Relaxed structures from a DFT study of these cases:
- the reaction OH* + EtSH → SEt* + H2O (EtSH = ethanethiol) on amorphous HfO2 with 6.7 OH per nm²
- the reaction EtSH → SEt* + H* (by S-H scission; EtSH = ethanethiol) on amorphous HfO2 with 6.7 OH per nm²
- ethanethiol adsorbed on amorphous HfO2 with 6.7 OH per nm²

They can include metastable forms and reference structures, such as a clean host or a free molecule. Learned potentials proposed many of the starting structures, and made any amorphous part.

A slab (C2H20Hf28O63S), relaxed in r2SCAN+rVV10 with the first 49 atoms held:
114
Lattice="11.0452 0 0 -0.3012 10.8186 0 0 0 32.5" pbc="T T F"
H 3.936 6.808 6
O 4.146 7.474 6.655
H 0.503 1.544 7.021
H 2.618 3.776 7.006
O 1.034 0.885 7.479
O 1.971 3.436 7.627
H 6.892 8.544 7.691
O 1.544 9.102 7.87
O 9.528 8.735 8.066
Hf 3.057 7.979 8.209
H 4.377 10.627 8.22
O 2.018 6.307 8.3
O 4.565 9.685 8.312
O 6.901 8.256 8.61
Hf -0.088 9.996 8.558
O 10.165 4.413 8.75
Hf 2.333 1.742 8.914
O 4.261 1.958 8.916
Hf 1.026 4.792 8.981
H 6.879 6.044 8.958
O 9.872 0.572 9.287
O 6.962 5.309 9.578
O 7.57 2.533 9.751
Hf 8.725 8.243 9.782
O 1.72 0.124 9.932
Hf 5.617 9.168 10.042
O 1.548 3.061 10.13
Hf 8.717 4.309 10.109
O 3.958 7.954 10.117
Hf 5.618 2.347 10.356
O 9.403 6.454 10.39
O 10.53 9.066 10.431
O 5.564 0.263 10.567
Hf 8.797 1.012 10.78
O 7.66 9.826 10.836
O 0.983 5.385 10.872
O 5.046 4.194 10.951
O 6.887 7.56 10.973
O 9.74 2.813 11.216
Hf 6.206 5.764 11.69
O 1.466 8.172 11.661
Hf 0.732 10.249 11.7
Hf -0.152 6.857 11.828
Hf 0.517 3.438 11.92
O 7.726 4.499 11.956
O 4.279 2.08 12.061
O 6.846 1.814 12.203
Hf 3.387 7.977 12.179
O 5.192 9.052 12.168
O 9.957 0.165 12.262
O 0.982 1.479 12.339
O 4.175 6.114 12.332
O 2.794 10.182 12.548
Hf 5.152 0.299 12.635
O 10.293 5.04 12.594
Hf 7.385 8.695 12.745
Hf 4.031 3.996 12.785
O 9.408 8.094 12.795
O 2.085 3.894 13.154
O 6.741 6.885 13.468
O 6.694 10.459 13.485
Hf 7.489 3.129 13.598
O 5.791 4.258 13.602
O 0.449 9.907 13.729
O 0.394 6.873 13.917
Hf 10.787 1.063 13.986
O -0.071 3.155 14.218
O 3.018 8.116 14.241
O 8.86 1.725 14.266
O 4.441 0.136 14.531
Hf 10.235 5.155 14.578
O 8.297 4.685 14.83
Hf 10.162 8.599 14.756
O 7.94 8.764 14.842
Hf 2.251 10.09 14.76
H 5.809 4.878 14.907
O 3.21 5.217 15.012
Hf 7.907 0.128 15.141
O 1.563 1.226 15.072
O 6.562 1.872 15.077
Hf 1.864 3.327 15.146
O 3.894 2.854 15.193
Hf 7.434 6.698 15.382
Hf 1.934 6.807 15.372
O 9.626 10.523 15.4
O 9.473 6.837 15.621
O 0.757 5.044 15.818
O 5.891 5.322 15.828
O 0.994 8.628 15.858
Hf 4.915 1.364 16.066
O 3.111 10.717 16.706
O 6.238 10.732 16.712
H 8.345 2.502 16.822
Hf 4.204 4.706 16.795
O 6.706 7.596 17.006
H 6.125 9.818 17.027
H 10.734 1.74 17.144
O 2.413 3.549 17.22
O 2.957 6.478 17.164
H 10.574 3.494 17.4
O 5.113 2.866 17.545
H 2.514 10.782 17.456
H 6.12 7.094 17.595
H 1.747 4.073 17.679
C 8.785 2.37 17.814
C 10.293 2.511 17.785
H 3.146 6.927 17.992
H 5.911 3.01 18.089
H 8.135 4.652 18.131
H 8.477 1.396 18.202
O 4.909 5.572 18.48
H 10.72 2.406 18.783
S 7.973 3.576 18.923
H 5.499 5.103 19.074

A slab (C2H20Hf28O63S), relaxed in r2SCAN+rVV10 with the first 49 atoms held:
114
Lattice="11.0452 0 0 -0.3012 10.8186 0 0 0 32.5" pbc="T T F"
H 3.936 6.808 6
O 4.146 7.474 6.655
H 0.503 1.544 7.021
H 2.618 3.776 7.006
O 1.034 0.885 7.479
O 1.971 3.436 7.627
H 6.892 8.544 7.691
O 1.544 9.102 7.87
O 9.528 8.735 8.066
Hf 3.057 7.979 8.209
H 4.377 10.627 8.22
O 2.018 6.307 8.3
O 4.565 9.685 8.312
O 6.901 8.256 8.61
Hf -0.088 9.996 8.558
O 10.165 4.413 8.75
Hf 2.333 1.742 8.914
O 4.261 1.958 8.916
Hf 1.026 4.792 8.981
H 6.879 6.044 8.958
O 9.872 0.572 9.287
O 6.962 5.309 9.578
O 7.57 2.533 9.751
Hf 8.725 8.243 9.782
O 1.72 0.124 9.932
Hf 5.617 9.168 10.042
O 1.548 3.061 10.13
Hf 8.717 4.309 10.109
O 3.958 7.954 10.117
Hf 5.618 2.347 10.356
O 9.403 6.454 10.39
O 10.53 9.066 10.431
O 5.564 0.263 10.567
Hf 8.797 1.012 10.78
O 7.66 9.826 10.836
O 0.983 5.385 10.872
O 5.046 4.194 10.951
O 6.887 7.56 10.973
O 9.74 2.813 11.216
Hf 6.206 5.764 11.69
O 1.466 8.172 11.661
Hf 0.732 10.249 11.7
Hf -0.152 6.857 11.828
Hf 0.517 3.438 11.92
O 7.726 4.499 11.956
O 4.279 2.08 12.061
O 6.846 1.814 12.203
Hf 3.387 7.977 12.179
O 5.192 9.052 12.168
O 9.957 0.165 12.262
O 0.982 1.479 12.339
O 4.175 6.114 12.332
O 2.794 10.181 12.549
Hf 5.153 0.299 12.636
O 10.293 5.04 12.593
Hf 7.385 8.694 12.745
Hf 4.031 3.996 12.782
O 9.408 8.093 12.795
O 2.085 3.893 13.154
O 6.741 6.885 13.467
O 6.694 10.459 13.485
Hf 7.488 3.129 13.598
O 5.789 4.257 13.602
O 0.449 9.907 13.729
O 0.394 6.873 13.917
Hf 10.787 1.063 13.986
O -0.071 3.155 14.219
O 3.018 8.116 14.242
O 8.861 1.726 14.267
O 4.441 0.139 14.531
Hf 10.234 5.154 14.578
O 8.296 4.685 14.83
Hf 10.162 8.598 14.756
O 7.939 8.763 14.843
Hf 2.252 10.091 14.76
H 5.808 4.878 14.906
O 3.208 5.216 15.012
Hf 7.907 0.128 15.141
O 1.563 1.226 15.072
O 6.562 1.871 15.077
Hf 1.863 3.329 15.148
O 3.893 2.855 15.202
Hf 7.433 6.697 15.382
Hf 1.933 6.807 15.374
O 9.626 10.523 15.399
O 9.473 6.837 15.622
O 0.756 5.045 15.819
O 5.89 5.322 15.827
O 0.994 8.628 15.859
Hf 4.916 1.364 16.069
O 3.112 10.717 16.706
O 6.24 10.732 16.714
H 8.329 2.566 16.831
Hf 4.203 4.704 16.794
O 6.707 7.593 17.008
H 6.128 9.819 17.031
H 10.706 1.765 17.145
O 2.41 3.551 17.222
O 2.957 6.478 17.164
H 10.57 3.516 17.434
O 5.117 2.867 17.547
H 2.513 10.781 17.455
H 6.119 7.09 17.594
H 1.745 4.075 17.683
C 8.764 2.408 17.821
C 10.274 2.53 17.799
H 3.152 6.927 17.991
H 5.905 3.016 18.101
H 8.443 1.43 18.187
H 8.14 4.69 18.189
O 4.909 5.572 18.477
H 10.697 2.397 18.796
S 7.965 3.598 18.956
H 5.509 5.106 19.065

A slab (C2H20Hf28O63S), relaxed in r2SCAN+rVV10 with the first 49 atoms held:
114
Lattice="11.0452 0 0 -0.3012 10.8186 0 0 0 32.5" pbc="T T F"
H 3.936 6.808 6
O 4.146 7.474 6.655
H 0.503 1.544 7.021
H 2.618 3.776 7.006
O 1.034 0.885 7.479
O 1.971 3.436 7.627
H 6.892 8.544 7.691
O 1.544 9.102 7.87
O 9.528 8.735 8.066
Hf 3.057 7.979 8.209
H 4.377 10.627 8.22
O 2.018 6.307 8.3
O 4.565 9.685 8.312
O 6.901 8.256 8.61
Hf -0.088 9.996 8.558
O 10.165 4.413 8.75
Hf 2.333 1.742 8.914
O 4.261 1.958 8.916
Hf 1.026 4.792 8.981
H 6.879 6.044 8.958
O 9.872 0.572 9.287
O 6.962 5.309 9.578
O 7.57 2.533 9.751
Hf 8.725 8.243 9.782
O 1.72 0.124 9.932
Hf 5.617 9.168 10.042
O 1.548 3.061 10.13
Hf 8.717 4.309 10.109
O 3.958 7.954 10.117
Hf 5.618 2.347 10.356
O 9.403 6.454 10.39
O 10.53 9.066 10.431
O 5.564 0.263 10.567
Hf 8.797 1.012 10.78
O 7.66 9.826 10.836
O 0.983 5.385 10.872
O 5.046 4.194 10.951
O 6.887 7.56 10.973
O 9.74 2.813 11.216
Hf 6.206 5.764 11.69
O 1.466 8.172 11.661
Hf 0.732 10.249 11.7
Hf -0.152 6.857 11.828
Hf 0.517 3.438 11.92
O 7.726 4.499 11.956
O 4.279 2.08 12.061
O 6.846 1.814 12.203
Hf 3.387 7.977 12.179
O 5.192 9.052 12.168
O 9.971 0.16 12.251
O 0.987 1.483 12.341
O 4.174 6.113 12.329
O 2.798 10.179 12.547
Hf 5.148 0.297 12.633
O 10.301 5.037 12.602
Hf 7.384 8.699 12.745
Hf 4.027 4.001 12.778
O 9.409 8.093 12.792
O 2.084 3.882 13.163
O 6.739 6.887 13.469
O 6.687 10.46 13.491
Hf 7.489 3.126 13.596
O 5.782 4.247 13.605
O 0.455 9.907 13.729
O 0.397 6.873 13.92
Hf 10.794 1.061 13.985
O 8.86 1.714 14.222
O -0.074 3.151 14.245
O 3.023 8.116 14.241
O 4.435 0.162 14.528
Hf 10.236 5.157 14.589
O 8.293 4.685 14.813
Hf 10.165 8.599 14.754
O 7.947 8.77 14.836
Hf 2.255 10.091 14.763
H 5.819 4.858 14.915
O 3.217 5.209 15.013
Hf 7.915 0.133 15.141
O 1.569 1.224 15.077
O 6.586 1.884 15.116
Hf 1.868 3.327 15.161
O 3.898 2.853 15.254
Hf 7.428 6.707 15.38
Hf 1.941 6.804 15.376
O 9.633 10.527 15.397
O 9.466 6.842 15.614
O 0.76 5.048 15.824
O 5.909 5.294 15.84
O 0.999 8.626 15.859
Hf 4.932 1.346 16.087
H 9.35 2.505 16.513
O 3.122 10.694 16.707
O 6.231 10.694 16.695
Hf 4.206 4.685 16.804
H 7.636 4.087 17.007
O 6.638 7.643 16.953
H 6.127 9.767 16.983
O 2.39 3.58 17.24
O 2.97 6.47 17.165
C 9.089 2.276 17.547
H 2.54 10.729 17.471
H 8.407 1.42 17.565
O 5.095 2.836 17.588
H 1.73 4.153 17.648
H 6.084 7.13 17.563
H 10.84 1.112 17.956
H 3.165 6.923 17.989
H 5.914 2.954 18.099
S 8.182 3.734 18.189
C 10.323 1.979 18.375
H -0.035 2.825 18.371
O 4.94 5.562 18.469
H 5.547 5.132 19.075
H 10.066 1.757 19.412

A slab (C2H20Hf28O63S), relaxed in r2SCAN+rVV10 with the first 49 atoms held:
114
Lattice="11.0452 0 0 -0.3012 10.8186 0 0 0 32.5" pbc="T T F"
H 3.936 6.808 6
O 4.146 7.474 6.655
H 0.503 1.544 7.021
H 2.618 3.776 7.006
O 1.034 0.885 7.479
O 1.971 3.436 7.627
H 6.892 8.544 7.691
O 1.544 9.102 7.87
O 9.528 8.735 8.066
Hf 3.057 7.979 8.209
H 4.377 10.627 8.22
O 2.018 6.307 8.3
O 4.565 9.685 8.312
O 6.901 8.256 8.61
Hf -0.088 9.996 8.558
O 10.165 4.413 8.75
Hf 2.333 1.742 8.914
O 4.261 1.958 8.916
Hf 1.026 4.792 8.981
H 6.879 6.044 8.958
O 9.872 0.572 9.287
O 6.962 5.309 9.578
O 7.57 2.533 9.751
Hf 8.725 8.243 9.782
O 1.72 0.124 9.932
Hf 5.617 9.168 10.042
O 1.548 3.061 10.13
Hf 8.717 4.309 10.109
O 3.958 7.954 10.117
Hf 5.618 2.347 10.356
O 9.403 6.454 10.39
O 10.53 9.066 10.431
O 5.564 0.263 10.567
Hf 8.797 1.012 10.78
O 7.66 9.826 10.836
O 0.983 5.385 10.872
O 5.046 4.194 10.951
O 6.887 7.56 10.973
O 9.74 2.813 11.216
Hf 6.206 5.764 11.69
O 1.466 8.172 11.661
Hf 0.732 10.249 11.7
Hf -0.152 6.857 11.828
Hf 0.517 3.438 11.92
O 7.726 4.499 11.956
O 4.279 2.08 12.061
O 6.846 1.814 12.203
Hf 3.387 7.977 12.179
O 5.192 9.052 12.168
O 9.96 0.165 12.261
O 0.983 1.48 12.34
O 4.175 6.114 12.33
Hf 5.151 0.298 12.634
O 10.298 5.039 12.595
O 2.799 10.181 12.551
Hf 4.025 4 12.769
O 9.41 8.096 12.79
Hf 7.383 8.691 12.751
O 2.085 3.879 13.158
O 6.749 6.88 13.478
O 6.689 10.458 13.49
Hf 7.484 3.13 13.599
O 5.776 4.243 13.602
O 0.454 9.91 13.729
O 0.396 6.873 13.915
Hf 10.79 1.064 13.988
O -0.073 3.156 14.232
O 3.02 8.117 14.241
O 8.86 1.725 14.261
O 4.437 0.166 14.532
Hf 10.23 5.16 14.579
O 8.288 4.693 14.791
Hf 10.161 8.601 14.75
O 7.946 8.766 14.839
Hf 2.254 10.096 14.761
H 5.788 4.888 14.894
O 3.198 5.206 15.01
Hf 7.911 0.125 15.142
O 1.565 1.228 15.077
O 6.581 1.878 15.114
Hf 1.862 3.333 15.157
O 3.892 2.856 15.265
Hf 7.43 6.694 15.404
Hf 1.931 6.81 15.373
O 9.63 10.525 15.398
O 9.473 6.844 15.611
O 0.749 5.047 15.826
O 5.869 5.328 15.817
O 0.997 8.629 15.858
Hf 4.932 1.353 16.09
H 8.981 2.925 16.457
O 3.12 10.704 16.71
O 6.241 10.701 16.707
Hf 4.196 4.695 16.792
O 6.625 7.673 16.953
H 6.143 9.771 16.991
O 2.384 3.569 17.243
O 2.95 6.472 17.163
C 9.276 3.108 17.493
H 10.272 3.555 17.473
H 2.525 10.749 17.463
O 5.136 2.865 17.577
H 6.072 7.16 17.563
H 1.732 4.139 17.666
H 9.947 1.105 17.886
H 5.964 3.043 18.046
S 8.098 4.389 18.038
H 3.168 6.926 17.981
H 8.248 1.382 18.304
C 9.244 1.829 18.308
O 4.889 5.575 18.48
H 5.517 5.127 19.05
H 8.674 4.645 19.227
H 9.527 2.009 19.347

A slab (C2H20Hf28O63S), relaxed in r2SCAN+rVV10 with the first 49 atoms held:
114
Lattice="11.0452 0 0 -0.3012 10.8186 0 0 0 32.5" pbc="T T F"
H 3.936 6.808 6
O 4.146 7.474 6.655
H 0.503 1.544 7.021
H 2.618 3.776 7.005
O 1.034 0.885 7.479
O 1.971 3.436 7.627
H 6.892 8.544 7.691
O 1.544 9.102 7.87
O 9.528 8.735 8.066
Hf 3.057 7.979 8.209
H 4.377 10.627 8.22
O 2.018 6.307 8.3
O 4.565 9.685 8.312
O 6.901 8.256 8.61
Hf -0.088 9.996 8.558
O 10.165 4.413 8.75
Hf 2.333 1.742 8.914
O 4.261 1.958 8.916
Hf 1.026 4.792 8.981
H 6.879 6.044 8.958
O 9.872 0.572 9.287
O 6.962 5.309 9.578
O 7.57 2.533 9.751
Hf 8.725 8.243 9.782
O 1.72 0.124 9.932
Hf 5.617 9.168 10.042
O 1.548 3.061 10.13
Hf 8.717 4.309 10.109
O 3.958 7.954 10.117
Hf 5.618 2.347 10.356
O 9.403 6.454 10.39
O 10.53 9.066 10.431
O 5.564 0.263 10.567
Hf 8.797 1.012 10.78
O 7.66 9.826 10.836
O 0.983 5.385 10.872
O 5.046 4.194 10.951
O 6.887 7.56 10.973
O 9.74 2.813 11.216
Hf 6.206 5.764 11.69
O 1.466 8.172 11.661
Hf 0.732 10.249 11.7
Hf -0.152 6.857 11.828
Hf 0.517 3.438 11.92
O 7.726 4.499 11.956
O 4.279 2.08 12.061
O 6.846 1.814 12.203
Hf 3.387 7.977 12.179
O 5.192 9.052 12.168
O 9.948 0.164 12.254
O 0.975 1.474 12.342
O 4.169 6.113 12.327
O 2.777 10.153 12.543
O 10.294 5.041 12.587
Hf 5.217 0.314 12.661
Hf 4.019 3.994 12.758
O 9.399 8.091 12.825
Hf 7.372 8.719 12.78
O 2.081 3.87 13.169
O 6.748 6.885 13.47
Hf 7.47 3.106 13.609
O 5.773 4.276 13.587
O 6.69 10.445 13.579
O 0.434 9.889 13.723
O 0.416 6.848 13.912
Hf 10.751 1.049 13.974
O 10.953 3.149 14.197
O 8.836 1.723 14.293
O 3.028 8.114 14.261
O 4.335 0.231 14.483
Hf 10.249 5.134 14.57
Hf 2.231 10.092 14.727
O 8.288 4.708 14.783
H 5.783 4.925 14.81
Hf 10.154 8.585 14.763
O 7.921 8.705 14.937
O 6.455 1.873 14.977
O 3.217 5.222 14.979
O 1.523 1.227 15.075
Hf 1.83 3.288 15.148
Hf 7.935 0.173 15.322
O 3.87 2.893 15.26
Hf 7.484 6.64 15.353
Hf 1.922 6.811 15.369
O 9.637 10.491 15.357
O 9.506 6.803 15.63
O 0.768 5.026 15.818
O 5.866 5.355 15.764
O 0.981 8.591 15.87
Hf 4.917 1.327 16.071
H 9.59 2.843 16.39
H 5.53 9.587 16.441
O 5.922 10.465 16.503
Hf 4.195 4.639 16.657
O 3.062 10.684 16.677
O 2.401 3.566 17.235
O 3.038 6.414 17.165
O 6.808 7.244 17.217
H 2.444 10.733 17.411
C 9.402 2.705 17.458
O 5.149 2.884 17.538
S 8.142 1.392 17.648
H 8.037 4.366 17.593
H 1.725 4.11 17.655
H 7.196 7.998 17.67
H 6.085 2.792 17.812
H 10.332 2.358 17.918
H 9.714 4.798 17.96
H 5.919 6.334 17.987
H 3.164 6.905 17.98
C 8.954 4.018 18.08
O 5.269 5.617 18.382
H 5.812 5.014 18.901
H 8.752 3.894 19.147

A slab (C2H18Hf28O62S), relaxed in r2SCAN+rVV10 with the first 49 atoms held:
111
Lattice="11.0452 0 0 -0.3012 10.8186 0 0 0 32.5" pbc="T T F"
H 3.936 6.808 6
O 4.146 7.474 6.655
H 0.503 1.544 7.021
H 2.618 3.776 7.006
O 1.034 0.885 7.479
O 1.971 3.436 7.627
H 6.892 8.544 7.691
O 1.544 9.102 7.87
O 9.528 8.735 8.066
Hf 3.057 7.979 8.209
H 4.377 10.627 8.22
O 2.018 6.307 8.3
O 4.565 9.685 8.312
O 6.901 8.256 8.61
Hf -0.088 9.996 8.558
O 10.165 4.413 8.75
Hf 2.333 1.742 8.914
O 4.261 1.958 8.916
Hf 1.026 4.792 8.981
H 6.879 6.044 8.958
O 9.872 0.572 9.287
O 6.962 5.309 9.578
O 7.57 2.533 9.751
Hf 8.725 8.243 9.782
O 1.72 0.124 9.932
Hf 5.617 9.168 10.042
O 1.548 3.061 10.13
Hf 8.717 4.309 10.109
O 3.958 7.954 10.117
Hf 5.618 2.347 10.356
O 9.403 6.454 10.39
O 10.53 9.066 10.431
O 5.564 0.263 10.567
Hf 8.797 1.012 10.78
O 7.66 9.826 10.836
O 0.983 5.385 10.872
O 5.046 4.194 10.951
O 6.887 7.56 10.973
O 9.74 2.813 11.216
Hf 6.206 5.764 11.69
O 1.466 8.172 11.661
Hf 0.732 10.249 11.7
Hf -0.152 6.857 11.828
Hf 0.517 3.438 11.92
O 7.726 4.499 11.956
O 4.279 2.08 12.061
O 6.846 1.814 12.203
Hf 3.387 7.977 12.179
O 5.192 9.052 12.168
O 9.95 0.167 12.266
O 0.978 1.477 12.337
O 4.178 6.117 12.333
O 2.793 10.182 12.546
Hf 5.152 0.3 12.638
O 10.291 5.038 12.592
Hf 7.387 8.696 12.744
Hf 4.031 3.998 12.786
O 9.41 8.093 12.797
O 2.086 3.889 13.148
O 6.76 6.877 13.467
O 6.699 10.457 13.485
Hf 7.466 3.131 13.604
O 5.782 4.285 13.617
O 0.449 9.904 13.726
O 0.399 6.861 13.914
Hf 10.784 1.067 13.986
O -0.069 3.158 14.217
O 3.016 8.11 14.241
O 8.858 1.745 14.281
O 4.446 0.1 14.535
Hf 10.243 5.148 14.576
Hf 10.17 8.601 14.75
O 8.278 4.73 14.813
O 7.93 8.744 14.849
Hf 2.248 10.081 14.762
H 5.714 5.028 14.9
O 6.537 1.866 15.038
O 3.199 5.203 15.009
Hf 7.903 0.143 15.14
O 1.562 1.223 15.065
Hf 1.87 3.324 15.146
O 3.894 2.841 15.202
Hf 7.475 6.663 15.36
Hf 1.941 6.79 15.371
O 9.619 10.519 15.376
O 9.492 6.837 15.624
O 0.751 5.041 15.822
O 5.817 5.464 15.821
O 0.987 8.62 15.857
Hf 4.914 1.337 16.065
O 3.098 10.704 16.703
O 6.258 10.795 16.729
Hf 4.191 4.674 16.83
H 6.204 9.909 17.149
O 2.369 3.564 17.225
O 2.971 6.475 17.169
H 2.495 10.788 17.447
O 5.044 2.792 17.554
H 1.688 4.111 17.634
S 6.847 7.659 17.664
H 9.118 9.778 17.668
H 3.095 6.941 17.998
H 9.197 7.328 18.131
H 5.486 2.987 18.385
O 4.938 5.236 18.563
H 5.491 6.028 18.65
C 8.418 7.94 18.586
C 8.844 9.394 18.652
H 8.048 10.022 19.056
H 9.721 9.499 19.297
H 8.236 7.552 19.589

A slab (C2H18Hf28O62S), relaxed in r2SCAN+rVV10 with the first 49 atoms held:
111
Lattice="11.0452 0 0 -0.3012 10.8186 0 0 0 32.5" pbc="T T F"
H 3.936 6.808 6
O 4.146 7.474 6.655
H 0.503 1.544 7.021
H 2.618 3.776 7.006
O 1.034 0.885 7.479
O 1.971 3.436 7.627
H 6.892 8.544 7.691
O 1.544 9.102 7.87
O 9.528 8.735 8.066
Hf 3.057 7.979 8.209
H 4.377 10.627 8.22
O 2.018 6.307 8.3
O 4.565 9.685 8.312
O 6.901 8.256 8.61
Hf -0.088 9.996 8.558
O 10.165 4.413 8.75
Hf 2.333 1.742 8.914
O 4.261 1.958 8.916
Hf 1.026 4.792 8.981
H 6.879 6.044 8.958
O 9.872 0.572 9.287
O 6.962 5.309 9.578
O 7.57 2.533 9.751
Hf 8.725 8.243 9.782
O 1.72 0.124 9.932
Hf 5.617 9.168 10.042
O 1.548 3.061 10.13
Hf 8.717 4.309 10.109
O 3.958 7.954 10.117
Hf 5.618 2.347 10.356
O 9.403 6.454 10.39
O 10.53 9.066 10.431
O 5.564 0.263 10.567
Hf 8.797 1.012 10.78
O 7.66 9.826 10.836
O 0.983 5.385 10.872
O 5.046 4.194 10.951
O 6.887 7.56 10.973
O 9.74 2.813 11.216
Hf 6.206 5.764 11.69
O 1.466 8.172 11.661
Hf 0.732 10.249 11.7
Hf -0.152 6.857 11.828
Hf 0.517 3.438 11.92
O 7.726 4.499 11.956
O 4.279 2.08 12.061
O 6.846 1.814 12.203
Hf 3.387 7.977 12.179
O 5.192 9.052 12.168
O 9.951 0.167 12.266
O 0.979 1.478 12.339
O 4.176 6.116 12.332
O 2.793 10.181 12.545
Hf 5.15 0.299 12.637
O 10.292 5.038 12.591
Hf 7.388 8.695 12.744
Hf 4.031 3.999 12.786
O 9.41 8.095 12.797
O 2.086 3.891 13.15
O 6.756 6.877 13.463
O 6.699 10.457 13.484
Hf 7.467 3.131 13.604
O 5.781 4.283 13.62
O 0.449 9.905 13.727
O 0.401 6.861 13.913
Hf 10.785 1.066 13.988
O -0.068 3.157 14.218
O 3.015 8.111 14.241
O 8.858 1.744 14.276
O 4.444 0.107 14.533
Hf 10.244 5.147 14.575
O 8.281 4.723 14.81
Hf 10.17 8.602 14.751
Hf 2.249 10.082 14.763
H 5.723 5.01 14.913
O 7.929 8.741 14.854
O 6.543 1.869 15.049
O 3.202 5.204 15.016
Hf 7.901 0.146 15.138
O 1.563 1.223 15.067
Hf 1.87 3.324 15.148
O 3.894 2.843 15.205
Hf 7.472 6.658 15.351
Hf 1.941 6.792 15.373
O 9.617 10.519 15.382
O 9.489 6.835 15.614
O 0.752 5.043 15.823
O 5.828 5.446 15.835
O 0.987 8.62 15.857
Hf 4.913 1.339 16.066
O 3.102 10.701 16.703
O 6.245 10.772 16.719
Hf 4.188 4.676 16.838
H 6.126 9.865 17.074
O 2.367 3.564 17.227
O 2.97 6.475 17.174
H 8.777 9.067 17.426
H 2.503 10.78 17.45
O 5.041 2.79 17.559
H 1.687 4.11 17.637
S 6.807 7.664 17.62
H 3.089 6.946 18.001
H 9.669 6.851 18.188
C 8.303 8.523 18.248
H 5.477 2.983 18.393
O 4.928 5.225 18.578
H 5.466 6.01 18.742
C 9.296 7.582 18.906
H 7.95 9.271 18.96
H 10.149 8.146 19.294
H 8.83 7.046 19.734

A slab (C2H20Hf28O63S), relaxed in r2SCAN+rVV10 with the first 49 atoms held:
114
Lattice="11.0452 0 0 -0.3012 10.8186 0 0 0 32.5" pbc="T T F"
H 3.936 6.808 6
O 4.146 7.474 6.655
H 0.503 1.544 7.021
H 2.618 3.776 7.006
O 1.034 0.885 7.479
O 1.971 3.436 7.627
H 6.892 8.544 7.691
O 1.544 9.102 7.87
O 9.528 8.735 8.066
Hf 3.057 7.979 8.209
H 4.377 10.627 8.22
O 2.018 6.307 8.3
O 4.565 9.685 8.312
O 6.901 8.256 8.61
Hf -0.088 9.996 8.558
O 10.165 4.413 8.75
Hf 2.333 1.742 8.914
O 4.261 1.958 8.916
Hf 1.026 4.792 8.981
H 6.879 6.044 8.958
O 9.872 0.572 9.287
O 6.962 5.309 9.578
O 7.57 2.533 9.751
Hf 8.725 8.243 9.782
O 1.72 0.124 9.932
Hf 5.617 9.168 10.042
O 1.548 3.061 10.13
Hf 8.717 4.309 10.109
O 3.958 7.954 10.117
Hf 5.618 2.347 10.356
O 9.403 6.454 10.39
O 10.53 9.066 10.431
O 5.564 0.263 10.567
Hf 8.797 1.012 10.78
O 7.66 9.826 10.836
O 0.983 5.385 10.872
O 5.046 4.194 10.951
O 6.887 7.56 10.973
O 9.74 2.813 11.216
Hf 6.206 5.764 11.69
O 1.466 8.172 11.661
Hf 0.732 10.249 11.7
Hf -0.152 6.857 11.828
Hf 0.517 3.438 11.92
O 7.726 4.499 11.956
O 4.279 2.08 12.061
O 6.846 1.814 12.203
Hf 3.387 7.977 12.179
O 5.192 9.052 12.168
O 9.966 0.159 12.248
O 0.985 1.479 12.337
O 4.176 6.113 12.33
O 2.791 10.165 12.543
Hf 5.176 0.302 12.64
O 10.292 5.039 12.591
Hf 4.028 4.002 12.765
O 9.401 8.092 12.794
Hf 7.378 8.713 12.76
O 2.089 3.877 13.159
O 6.739 6.888 13.474
O 6.688 10.464 13.532
Hf 7.477 3.118 13.605
O 5.774 4.246 13.608
O 0.443 9.897 13.724
O 0.389 6.867 13.919
Hf 10.781 1.058 13.973
O 8.854 1.715 14.232
O -0.076 3.153 14.213
O 3.013 8.106 14.245
O 4.39 0.178 14.507
Hf 10.223 5.149 14.575
Hf 10.151 8.587 14.749
Hf 2.237 10.078 14.745
O 8.288 4.664 14.839
H 5.804 4.853 14.927
O 7.948 8.763 14.856
O 3.201 5.201 15.019
O 1.558 1.226 15.07
O 6.543 1.872 15.096
Hf 7.931 0.15 15.214
Hf 1.863 3.322 15.154
O 3.891 2.859 15.304
Hf 7.413 6.694 15.382
Hf 1.926 6.8 15.378
O 9.648 10.515 15.388
O 9.453 6.826 15.62
O 0.74 5.04 15.819
O 5.888 5.29 15.85
O 0.982 8.613 15.864
Hf 4.912 1.3 16.08
H 10.679 2.413 16.624
O 6.114 10.601 16.632
O 3.088 10.656 16.695
H 8.198 2.983 16.817
Hf 4.186 4.659 16.798
O 6.603 7.643 16.947
H 6.015 9.66 16.877
O 2.95 6.443 17.175
O 2.341 3.584 17.251
H 2.491 10.662 17.447
S 8.54 1.896 17.539
H 6.025 7.128 17.53
C 10.329 2.246 17.644
O 5.049 2.787 17.605
H 1.681 4.186 17.613
H 10.98 0.19 17.671
H 3.162 6.902 17.991
H 10.453 3.171 18.21
C 0.023 1.088 18.284
H 1.078 1.357 18.364
H 5.519 2.792 18.44
O 4.912 5.523 18.485
H 5.641 5.182 19.004
H 10.687 0.879 19.285
